Relaxed point defects in AgCaSF (Pccm)

Each is one defect in a periodic cell, named by the atoms that it adds and removes. Nearby atoms may have rearranged, and its site needn't be the most stable one. Unless it was free, the lattice is the bulk crystal's, which may come from another functional.

Ca in place of one S atom (Ag16Ca17F16S15, charge +2), relaxed in r2SCAN+rVV10:
64
Lattice="0 9.1583 -5.5527 0 -9.1583 -5.5527 -10.6968 0 -5.5527" pbc="T T T"
Ca -9.388 -1.293 -14.252
S -9.346 2.517 -13.802
F -5.304 0.061 -12.535
Ag -8.035 4.474 -12.517
Ag -8.103 -4.481 -12.438
F -10.601 -0.416 -12.403
F -8.074 -0.299 -12.415
Ca -9.276 -1.774 -11.158
Ca -9.361 -7.68 -11.124
Ag -10.537 -4.53 -11.092
S -3.887 -2.662 -11.096
Ca -6.287 -1.3 -11.105
Ca -9.366 1.43 -11.118
Ca -3.965 1.394 -11.106
S -6.752 2.518 -11.104
Ag -5.409 4.497 -11.1
S -9.302 6.473 -11.121
F -10.592 -0.459 -9.86
Ag -8.119 -4.371 -9.762
F -8.087 -0.341 -9.845
F -0.043 0.082 -9.785
F -2.685 0.001 -9.718
F -5.3 0.065 -9.679
Ag -8.027 4.491 -9.693
Ca -6.679 -7.816 -8.365
Ag -10.656 -4.609 -8.35
S -6.794 -2.628 -8.417
Ca -1.38 1.368 -8.368
S -9.344 2.503 -8.432
S -3.992 -6.498 -8.346
Ag -5.373 -4.556 -8.323
S -1.338 -2.655 -8.284
Ca -4.001 -1.317 -8.333
Ca -6.666 1.35 -8.296
S -3.987 2.667 -8.32
Ag -10.645 4.543 -8.286
Ag -5.373 4.617 -8.328
Ca -4.009 7.847 -8.336
S -6.835 6.523 -8.215
Ca -9.382 -1.312 -8.009
F -5.346 -0.014 -6.952
F -2.69 0.039 -6.973
Ag -2.644 4.526 -6.955
Ag -2.648 -4.568 -6.932
F -8.005 0.053 -6.915
S -1.412 -6.47 -5.56
Ca -1.687 -1.355 -5.559
Ca -6.664 -1.292 -5.565
Ca -4.057 1.376 -5.556
S -1.337 2.522 -5.554
S -6.719 2.653 -5.559
Ca -1.38 7.868 -5.57
S -4.106 -2.664 -5.549
Ag -0.034 4.542 -5.543
Ag -5.328 4.579 -5.55
Ag -2.627 -4.563 -4.177
F -5.351 -0.013 -4.16
F -8.014 0.062 -4.23
F -2.702 0.037 -4.143
Ag -2.637 4.529 -4.148
S -1.358 -2.65 -2.807
Ca -1.388 1.372 -2.75
F -2.683 0.007 -1.399
F -0.042 0.071 -1.365

Ca in place of one S atom (Ag16Ca17F16S15, charge +4), relaxed in r2SCAN+rVV10:
64
Lattice="0 9.1583 -5.5527 0 -9.1583 -5.5527 -10.6968 0 -5.5527" pbc="T T T"
Ca -9.325 -1.184 -14.188
S -9.373 2.569 -13.848
F -5.262 0.12 -12.512
F -8.031 -0.218 -12.437
F -10.579 -0.09 -12.396
F -2.715 0.022 -12.439
Ca -9.166 -1.827 -11.198
Ca -9.403 -7.773 -11.118
Ca -6.228 -1.228 -11.092
Ca -9.344 1.44 -11.093
S -6.745 2.591 -11.087
S -9.325 6.484 -11.058
Ca -3.943 1.417 -11.008
S -3.815 -2.7 -10.861
F -10.482 -0.596 -9.888
F -8.019 -0.186 -9.897
F -7.972 -9.041 -9.753
Ag -8.157 -4.857 -9.841
F -0.053 0.01 -9.764
Ag -7.979 4.546 -9.842
F -2.635 -0.076 -9.615
F -5.247 0.066 -9.622
S -7.199 -2.746 -8.881
Ag -5.514 -4.462 -8.528
Ag -10.512 4.418 -8.459
Ag -5.389 4.643 -8.507
S -9.33 2.371 -8.383
Ca -6.669 -7.784 -8.287
Ca -3.998 -1.284 -8.254
Ca -6.7 1.282 -8.326
Ca -1.332 1.317 -8.28
S -4.002 2.677 -8.256
Ca -4.01 7.881 -8.29
S -4.012 -6.34 -8.228
Ca -9.433 -1.297 -7.992
S -6.937 6.467 -7.979
S -0.693 -2.767 -7.46
Ag -2.749 -4.41 -7.128
Ag -7.968 4.312 -7.082
Ag -2.679 4.598 -7.123
Ag -8.078 -4.597 -7.03
F -8.002 -0.021 -6.888
F -5.381 -0.039 -6.919
F -2.71 0.039 -6.904
Ag -5.404 -4.612 -5.745
Ag -0.124 -4.498 -5.708
Ag -5.269 4.556 -5.742
Ag -0.078 4.575 -5.679
S -6.746 2.628 -5.577
Ca -1.382 7.891 -5.588
S -4.105 -2.62 -5.549
Ca -6.671 -1.258 -5.485
Ca -4.068 1.389 -5.535
S -1.321 2.537 -5.48
S -1.387 -6.553 -5.428
Ca -1.663 -1.211 -5.403
Ag -2.772 -4.636 -4.345
Ag -2.669 4.394 -4.325
F -5.347 0.022 -4.106
F -2.731 0.144 -4.023
Ag -0.016 -4.613 -2.945
S -1.379 -2.673 -2.807
Ca -1.445 1.479 -2.623
F -0.095 0.072 -1.363

Ca in place of one S atom (Ag16Ca17F16S15, charge -2), loosely relaxed in r2SCAN+rVV10:
64
Lattice="0 9.1583 -5.5527 0 -9.1583 -5.5527 -10.6968 0 -5.5527" pbc="T T T"
Ca -9.339 -1.438 -14.327
S -9.342 2.482 -13.776
Ag -10.372 -4.283 -13.624
F -10.65 -0.413 -12.534
F -8.098 -0.291 -12.506
F -2.739 0.046 -12.494
F -5.329 0.112 -12.537
Ag -8.055 4.476 -12.457
Ag -8.031 -4.293 -12.34
Ca -9.336 -1.841 -11.302
Ca -9.366 -7.684 -11.183
Ca -6.35 -1.366 -11.202
Ca -9.387 1.352 -11.164
S -9.316 6.472 -11.213
S -3.999 -2.682 -11.137
Ca -3.99 1.427 -11.11
S -6.765 2.503 -11.104
Ag -5.589 -4.528 -10.969
Ag -5.494 4.545 -10.961
F -10.631 -0.531 -9.966
F -8.089 -0.484 -9.939
F -0.012 0.018 -9.789
Ag -2.723 -4.637 -9.659
Ag -8.139 -4.034 -9.686
F -5.363 0.041 -9.731
F -2.739 0.051 -9.736
Ag -8.073 4.331 -9.529
S -1.554 -2.601 -8.573
S -9.422 2.138 -8.536
S -6.549 6.725 -8.467
Ca -6.702 -7.833 -8.421
Ca -4.035 -1.317 -8.379
Ca -1.329 1.329 -8.408
S -3.99 2.672 -8.363
Ca -3.993 7.862 -8.35
S -3.977 -6.529 -8.341
Ag -10.576 -4.492 -8.279
Ca -6.698 1.329 -8.296
Ag -5.319 -4.571 -8.195
Ag -5.379 4.641 -8.197
S -6.606 -2.576 -8.102
Ca -9.389 -1.304 -8.125
F -5.282 0.015 -6.979
F -2.67 0.034 -6.997
Ag -2.44 -4.517 -6.89
F -7.986 -0.028 -6.918
Ag -2.613 4.499 -6.901
S -1.363 -6.612 -5.57
S -4.052 -2.692 -5.552
Ca -1.668 -1.446 -5.622
Ca -6.603 -1.275 -5.56
Ca -4.021 1.403 -5.592
S -6.65 2.467 -5.613
S -1.345 2.516 -5.579
Ca -1.435 7.854 -5.565
Ag -0.011 -4.318 -5.412
Ag -0.023 4.528 -5.34
F -8.028 0.034 -4.256
F -2.647 0.019 -4.184
F -5.269 0.056 -4.2
Ag -2.585 -4.499 -4.131
Ca -1.367 1.347 -2.731
S -1.503 -2.586 -2.566
F -0.069 -0.026 -1.349

Ca in place of one S atom (Ag16Ca17F16S15, charge +3, atomic moments summing to 0.6 μB), relaxed in r2SCAN+rVV10:
64
Lattice="0 9.1583 -5.5527 0 -9.1583 -5.5527 -10.6968 0 -5.5527" pbc="T T T"
Ca -9.355 -1.231 -14.228
S -9.36 2.564 -13.791
F -8.066 -0.251 -12.399
F -10.592 -0.201 -12.384
F -2.682 0.011 -12.429
F -5.292 0.058 -12.441
Ag -10.629 -4.51 -11.369
Ca -9.308 -1.782 -11.228
Ca -9.381 -7.686 -11.088
Ca -9.364 1.436 -11.068
S -9.335 6.479 -11.06
Ca -6.269 -1.298 -11.011
Ca -3.942 1.391 -11.001
S -6.741 2.541 -11.038
S -3.806 -2.677 -10.927
Ag -8.123 -4.51 -9.919
F -10.567 -0.474 -9.85
Ag -8.022 4.521 -9.894
F -7.996 -9.067 -9.757
F -8.086 -0.342 -9.842
F -0.037 0.072 -9.746
F -2.644 -0.053 -9.608
F -5.266 0.051 -9.593
Ag -10.672 -4.589 -8.618
Ag -10.625 4.47 -8.569
Ag -5.404 -4.553 -8.533
S -6.899 -2.684 -8.497
Ag -5.424 4.639 -8.54
S -9.338 2.452 -8.367
Ca -6.691 -7.819 -8.26
S -3.997 -6.47 -8.251
Ca -6.665 1.333 -8.267
Ca -1.347 1.342 -8.262
Ca -4.023 7.871 -8.259
Ca -3.987 -1.315 -8.229
S -3.998 2.694 -8.236
Ca -9.382 -1.305 -7.989
S -6.922 6.49 -8.024
S -0.997 -2.71 -7.75
Ag -2.684 -4.564 -7.15
Ag -2.665 4.613 -7.165
Ag -8.037 -4.666 -7.115
Ag -8.052 4.398 -7.093
F -8.004 0.035 -6.882
F -5.358 -0.013 -6.887
F -2.711 0.043 -6.877
Ag -5.391 -4.656 -5.765
Ag -0.049 4.547 -5.798
Ag -5.286 4.59 -5.766
S -1.4 -6.505 -5.462
S -4.135 -2.643 -5.464
Ca -6.668 -1.269 -5.515
Ca -4.079 1.392 -5.494
S -1.323 2.532 -5.474
S -6.739 2.682 -5.493
Ca -1.36 7.9 -5.545
Ca -1.717 -1.288 -5.409
Ag -2.717 -4.592 -4.378
Ag -2.673 4.41 -4.363
F -5.369 0.002 -4.083
F -2.736 0.096 -4.036
S -1.346 -2.642 -2.78
Ca -1.392 1.406 -2.656
F -0.038 0.061 -1.333

Ca in place of one S atom (Ag16Ca17F16S15, charge +1, atomic moments summing to 0.5 μB), loosely relaxed in r2SCAN+rVV10:
64
Lattice="0 9.1583 -5.5527 0 -9.1583 -5.5527 -10.6968 0 -5.5527" pbc="T T T"
Ca -9.381 -1.313 -14.244
Ag -10.647 -4.602 -13.83
S -9.335 2.531 -13.808
F -5.317 0.047 -12.53
Ag -8.032 4.476 -12.531
Ag -8.134 -4.427 -12.419
F -10.605 -0.41 -12.412
F -8.077 -0.304 -12.43
Ca -9.297 -1.766 -11.157
Ca -9.36 -7.627 -11.121
Ag -5.404 -4.573 -11.101
Ag -10.687 -4.324 -11.098
S -3.934 -2.668 -11.091
Ca -6.336 -1.317 -11.108
Ca -9.369 1.444 -11.119
Ca -3.962 1.398 -11.106
S -6.746 2.509 -11.108
Ag -5.413 4.496 -11.102
S -9.282 6.471 -11.121
Ag -8.151 -4.322 -9.788
F -10.604 -0.459 -9.842
F -8.094 -0.344 -9.839
F -0.021 0.074 -9.776
F -5.313 0.049 -9.687
F -2.698 0.004 -9.716
Ag -8.023 4.497 -9.683
Ca -6.667 -7.821 -8.382
Ag -10.659 -4.591 -8.371
S -1.355 -2.639 -8.439
Ca -1.366 1.355 -8.377
S -9.334 2.517 -8.429
S -3.974 -6.506 -8.334
Ag -5.361 -4.565 -8.324
S -6.769 -2.631 -8.346
Ca -3.997 -1.329 -8.339
Ca -6.657 1.347 -8.285
S -3.97 2.651 -8.333
Ag -5.358 4.601 -8.325
S -6.782 6.528 -8.311
Ca -4.003 7.835 -8.328
Ca -9.386 -1.323 -8.012
F -5.326 -0.026 -6.96
F -2.672 0.009 -6.974
F -2.697 -9.144 -6.946
Ag -2.619 -4.56 -6.919
F -8.007 0.05 -6.922
Ag -2.657 4.51 -6.949
S -1.368 -6.534 -5.558
S -4.107 -2.666 -5.551
Ca -1.66 -1.415 -5.554
Ca -6.654 -1.285 -5.565
Ca -4.03 1.356 -5.556
S -1.341 2.514 -5.553
S -6.658 2.568 -5.567
Ca -1.388 7.872 -5.562
Ag -0.042 4.551 -5.546
Ag -2.609 -4.533 -4.177
F -5.329 -0.022 -4.157
F -8.015 0.057 -4.225
F -2.682 0.01 -4.137
Ag -2.651 4.53 -4.143
Ca -1.373 1.362 -2.736
S -1.389 -2.638 -2.639
F -0.024 0.067 -1.364

Ca in place of one S atom (Ag16Ca17F16S15, charge -1, atomic moments summing to 0.5 μB), relaxed in r2SCAN+rVV10:
64
Lattice="0 9.1583 -5.5527 0 -9.1583 -5.5527 -10.6968 0 -5.5527" pbc="T T T"
Ca -9.339 -1.389 -14.408
S -9.354 2.539 -13.824
Ag -10.633 4.647 -13.694
Ag -10.31 -4.17 -13.551
F -10.641 -0.413 -12.602
F -8.099 -0.222 -12.56
F -5.309 0.149 -12.546
Ag -8.066 4.505 -12.371
Ag -8.028 -4.602 -12.269
Ca -9.284 -1.903 -11.436
S -9.339 6.508 -11.283
Ca -9.382 -7.697 -11.218
Ca -6.305 -1.319 -11.205
Ca -9.4 1.32 -11.22
S -3.968 -2.671 -11.136
Ca -3.984 1.449 -11.123
S -6.775 2.51 -11.124
Ag -5.481 -4.541 -10.879
Ag -10.615 -4.439 -10.866
Ag -5.521 4.548 -10.868
F -10.589 -0.621 -10.083
F -8.083 -0.551 -10.027
F -2.719 0.056 -9.754
F -0.032 0.052 -9.833
F -5.341 0.078 -9.731
Ag -2.715 -4.64 -9.599
Ag -8.16 -4.03 -9.622
Ag -2.633 4.622 -9.637
Ag -8.109 4.193 -9.477
S -9.437 1.998 -8.565
S -1.536 -2.61 -8.52
Ca -6.715 -7.823 -8.42
S -3.995 -6.527 -8.369
Ca -4.032 -1.294 -8.385
Ca -1.331 1.338 -8.408
S -4.002 2.7 -8.361
Ca -4.01 7.872 -8.369
Ca -6.681 1.348 -8.3
S -6.607 6.746 -8.328
S -6.606 -2.58 -8.204
Ca -9.392 -1.205 -8.184
Ag -5.308 -4.566 -8.091
Ag -5.437 4.647 -8.12
F -2.736 -9.122 -6.951
F -5.295 0.017 -6.973
F -2.677 0.049 -7.006
F -7.952 -0.022 -6.916
Ag -2.38 -4.487 -6.846
Ag -2.619 4.527 -6.846
S -1.387 -6.542 -5.597
S -4.073 -2.705 -5.562
Ca -1.677 -1.438 -5.64
Ca -6.617 -1.31 -5.575
Ca -4.021 1.402 -5.599
S -1.349 2.542 -5.589
S -6.671 2.551 -5.625
Ca -1.431 7.835 -5.595
Ag -0.007 4.537 -5.227
F -8.016 0.072 -4.299
F -2.652 0.024 -4.198
F -5.3 0.054 -4.223
S -1.48 -2.599 -2.683
Ca -1.406 1.378 -2.742
F -0.112 -0.017 -1.355

Ca in place of one S atom (Ag16Ca17F16S15, charge -3, atomic moments summing to 0.6 μB), loosely relaxed in r2SCAN+rVV10:
64
Lattice="0 9.1583 -5.5527 0 -9.1583 -5.5527 -10.6968 0 -5.5527" pbc="T T T"
Ca -9.338 -1.439 -14.307
S -9.396 2.338 -13.767
Ag -10.365 -4.282 -13.623
F -10.669 -0.47 -12.511
F -8.104 -0.339 -12.483
F -5.338 0.119 -12.538
Ag -8.05 4.477 -12.462
Ag -8.002 -4.233 -12.362
Ca -9.35 -1.873 -11.265
Ca -9.375 -7.715 -11.158
S -3.993 -2.678 -11.167
Ca -6.351 -1.373 -11.19
Ca -9.39 1.334 -11.154
S -9.346 6.541 -11.223
Ca -3.99 1.441 -11.116
S -6.761 2.492 -11.124
Ag -5.615 -4.509 -10.94
Ag -10.686 4.536 -10.918
Ag -5.543 4.569 -10.924
F -10.642 -0.531 -9.953
F -8.095 -0.475 -9.935
F -0.029 -0.019 -9.803
Ag -2.737 -4.629 -9.662
Ag -8.132 -4.01 -9.683
F -5.351 0.068 -9.739
F -2.745 0.052 -9.748
Ag -8.104 4.26 -9.536
S -1.552 -2.59 -8.628
S -9.427 2.091 -8.51
S -6.522 6.732 -8.488
Ca -6.722 -7.831 -8.425
Ca -4.016 -1.305 -8.386
Ca -1.32 1.309 -8.409
S -3.989 2.677 -8.353
Ca -4.006 7.875 -8.352
S -3.99 -6.508 -8.329
Ag -10.476 -4.439 -8.287
Ca -6.695 1.329 -8.287
Ag -5.326 -4.543 -8.165
S -6.546 -2.505 -8.16
Ag -5.369 4.647 -8.169
Ca -9.385 -1.308 -8.116
F -2.752 -9.1 -6.951
F -5.267 0.033 -6.975
F -2.667 0.034 -6.985
Ag -2.414 -4.451 -6.889
F -7.972 -0.031 -6.914
Ag -2.542 4.511 -6.905
S -4.066 -2.694 -5.576
Ca -1.682 -1.455 -5.594
Ca -6.598 -1.29 -5.577
Ca -4.022 1.425 -5.586
S -6.654 2.462 -5.605
S -1.336 2.521 -5.561
Ca -1.437 7.84 -5.595
S -1.365 -6.648 -5.546
Ag -0.02 -4.344 -5.413
F -8.009 0.006 -4.263
F -2.657 0.043 -4.18
F -5.27 0.066 -4.208
Ag -2.581 -4.527 -4.134
Ca -1.373 1.371 -2.717
S -1.548 -2.578 -2.617
F -0.09 -0.03 -1.366

Ca in place of one Ag atom (Ag15Ca17F16S16, charge +1), loosely relaxed in r2SCAN+rVV10:
64
Lattice="0 9.1583 -5.5527 0 -9.1583 -5.5527 -10.6968 0 -5.5527" pbc="T T T"
Ca -9.363 -1.31 -13.895
S -9.289 2.677 -13.866
F -8.02 0.001 -12.496
F -5.332 0 -12.497
Ag -8.026 4.578 -12.408
Ca -9.382 -7.876 -11.132
S -9.291 -2.678 -11.126
S -3.981 -2.614 -11.089
Ca -6.663 -1.28 -11.134
Ca -9.364 1.309 -11.098
Ca -3.998 1.32 -11.101
S -6.717 2.598 -11.099
Ag -10.692 4.596 -11.102
Ag -5.353 4.562 -11.098
S -9.328 6.56 -11.096
F -8.027 -9.128 -9.72
Ca -8.026 -4.583 -9.719
F -8.027 -0.033 -9.719
F -5.344 -0.012 -9.716
F -2.678 0 -9.709
F -0.001 0.014 -9.715
Ag -8.02 4.577 -9.72
Ag -2.733 4.573 -9.721
S -3.982 -6.546 -8.35
Ca -6.665 -7.877 -8.306
Ag -5.231 -4.528 -8.311
S -6.755 -2.678 -8.312
S -1.367 -2.63 -8.316
Ca -9.383 -1.28 -8.306
Ca -4.004 -1.314 -8.325
Ca -6.683 1.311 -8.342
Ca -1.343 1.311 -8.32
S -9.329 2.597 -8.342
S -3.984 2.629 -8.314
Ag -0.122 4.521 -8.317
Ag -10.695 4.559 -8.342
Ag -5.354 4.595 -8.338
S -6.715 6.56 -8.341
Ca -3.999 7.839 -8.343
Ag -8.026 4.58 -7.035
Ag -2.68 -4.598 -6.945
F -8.018 0 -6.943
F -5.352 -0.002 -6.944
F -2.671 -0.002 -6.944
F 0 -0.002 -6.943
Ag -2.677 4.61 -6.944
Ag -0.124 -4.524 -5.576
S -3.981 -2.629 -5.571
Ca -1.342 -1.312 -5.562
Ca -4.005 1.311 -5.565
S -1.369 2.63 -5.571
S -6.754 2.675 -5.577
Ag -5.228 4.522 -5.57
S -1.366 -6.545 -5.541
Ca -6.681 -1.312 -5.542
Ca -1.349 7.84 -5.546
F -5.344 0.016 -4.17
F -2.678 0 -4.177
F -0.001 -0.012 -4.168
Ag -2.614 4.575 -4.168
S -1.366 -2.616 -2.795
Ca -1.35 1.32 -2.784
F -2.67 -0.001 -1.391
F -0.02 -0.001 -1.39
